Relaxed surfaces of Mo2Fe3Si (P63/mmc)

Miller indices refer to the conventional cell with roughly a = 4.7 Å, c = 7.6 Å. A slab's termination, or an adsorbate's site, needn't be the most stable one. Unless it was free, the lattice is the bulk crystal's, which may come from another functional.

A (11-20) slab with H added as an adsorbate (24 Fe, 1 H, 16 Mo and 8 Si atoms, net moment 41.8 μB), relaxed in RPBE with the first 34 atoms held:
49
Lattice="7.7807 0 0 0 8.252 0 0 0 24.0457" pbc="T T F"
Fe 1.945 3.799 6.094
Fe 5.836 4.453 6.094
Fe 1.945 1.448 7.145
Fe 5.836 6.804 7.145
Si 0 0 7.218
Si 3.89 0 7.218
Mo 4.365 2.707 7.407
Mo 7.306 2.707 7.407
Mo 0.475 5.545 7.407
Mo 3.416 5.545 7.407
Fe 5.836 0.699 8.326
Fe 1.945 3.422 8.341
Fe 5.836 4.83 8.341
Fe 1.945 7.553 8.326
Mo 0.484 1.368 9.593
Mo 3.407 1.368 9.593
Fe 5.836 2.699 9.598
Si 0 4.126 9.639
Si 3.89 4.126 9.639
Fe 1.945 5.553 9.598
Mo 4.374 6.884 9.593
Mo 7.297 6.884 9.593
Fe 5.836 0.697 10.721
Fe 1.945 7.555 10.721
Fe 1.945 3.429 10.824
Fe 5.836 4.823 10.824
Si 0 0 11.907
Si 3.89 0 11.907
Fe 1.945 1.427 11.948
Fe 5.836 6.825 11.948
Mo 4.374 2.758 11.953
Mo 7.297 2.758 11.953
Mo 0.484 5.494 11.953
Mo 3.407 5.494 11.953
Fe 5.836 0.701 13.205
Fe 1.945 3.429 13.192
Fe 5.836 4.825 13.218
Fe 1.945 7.541 13.192
Mo 4.35 6.821 14.133
Mo 7.321 6.821 14.133
Mo 0.494 1.402 14.167
Mo 3.397 1.402 14.167
Si 0.006 4.114 14.323
Si 3.885 4.114 14.323
Fe 5.836 2.676 14.397
Fe 1.945 5.569 14.391
Fe 5.836 0.322 15.447
H 1.945 1.446 15.538
Fe 1.945 7.874 15.456

A (11-20) slab with H added as an adsorbate (24 Fe, 1 H, 16 Mo and 8 Si atoms, net moment 41.9 μB), relaxed in RPBE with the first 34 atoms held:
49
Lattice="7.7807 0 0 0 8.252 0 0 0 24.0457" pbc="T T F"
Fe 1.945 3.799 6.094
Fe 5.836 4.453 6.094
Fe 1.945 1.448 7.145
Fe 5.836 6.804 7.145
Si 0 0 7.218
Si 3.89 0 7.218
Mo 4.365 2.707 7.407
Mo 7.306 2.707 7.407
Mo 0.475 5.545 7.407
Mo 3.416 5.545 7.407
Fe 5.836 0.699 8.326
Fe 1.945 3.422 8.341
Fe 5.836 4.83 8.341
Fe 1.945 7.553 8.326
Mo 0.484 1.368 9.593
Mo 3.407 1.368 9.593
Fe 5.836 2.699 9.598
Si 0 4.126 9.639
Si 3.89 4.126 9.639
Fe 1.945 5.553 9.598
Mo 4.374 6.884 9.593
Mo 7.297 6.884 9.593
Fe 5.836 0.697 10.721
Fe 1.945 7.555 10.721
Fe 1.945 3.429 10.824
Fe 5.836 4.823 10.824
Si 0 0 11.907
Si 3.89 0 11.907
Fe 1.945 1.427 11.948
Fe 5.836 6.825 11.948
Mo 4.374 2.758 11.953
Mo 7.297 2.758 11.953
Mo 0.484 5.494 11.953
Mo 3.407 5.494 11.953
Fe 5.83 0.709 13.196
Fe 1.944 3.42 13.22
Fe 5.838 4.832 13.22
Fe 1.951 7.543 13.195
Mo 3.427 1.424 14.145
Mo 4.357 6.83 14.143
Mo 0.484 1.41 14.156
Mo 7.299 6.843 14.157
Si 0.001 4.128 14.319
Si 3.891 4.127 14.328
Fe 5.826 2.686 14.39
Fe 1.957 5.569 14.392
Fe 5.769 0.342 15.445
Fe 2.005 7.921 15.443
H 0.004 0.009 15.556

A (11-20) slab (24 Fe, 16 Mo and 8 Si atoms, net moment 41.8 μB), relaxed in RPBE with the first 34 atoms held:
48
Lattice="7.7807 0 0 0 8.252 0 0 0 24.0457" pbc="T T F"
Fe 1.945 3.799 6.094
Fe 5.836 4.453 6.094
Fe 1.945 1.448 7.145
Fe 5.836 6.804 7.145
Si 0 0 7.218
Si 3.89 0 7.218
Mo 4.365 2.707 7.407
Mo 7.306 2.707 7.407
Mo 0.475 5.545 7.407
Mo 3.416 5.545 7.407
Fe 5.836 0.699 8.326
Fe 1.945 3.422 8.341
Fe 5.836 4.83 8.341
Fe 1.945 7.553 8.326
Mo 0.484 1.368 9.593
Mo 3.407 1.368 9.593
Fe 5.836 2.699 9.598
Si 0 4.126 9.639
Si 3.89 4.126 9.639
Fe 1.945 5.553 9.598
Mo 4.374 6.884 9.593
Mo 7.297 6.884 9.593
Fe 5.836 0.697 10.721
Fe 1.945 7.555 10.721
Fe 1.945 3.429 10.824
Fe 5.836 4.823 10.824
Si 0 0 11.907
Si 3.89 0 11.907
Fe 1.945 1.427 11.948
Fe 5.836 6.825 11.948
Mo 4.374 2.758 11.953
Mo 7.297 2.758 11.953
Mo 0.484 5.494 11.953
Mo 3.407 5.494 11.953
Fe 5.836 0.705 13.205
Fe 1.945 3.428 13.217
Fe 5.836 4.824 13.218
Fe 1.945 7.547 13.203
Mo 0.476 1.417 14.139
Mo 3.414 1.417 14.139
Mo 4.363 6.83 14.136
Mo 7.308 6.83 14.136
Si 0 4.124 14.326
Si 3.89 4.124 14.326
Fe 5.836 2.677 14.402
Fe 1.945 5.577 14.401
Fe 1.945 7.929 15.449
Fe 5.836 0.329 15.453
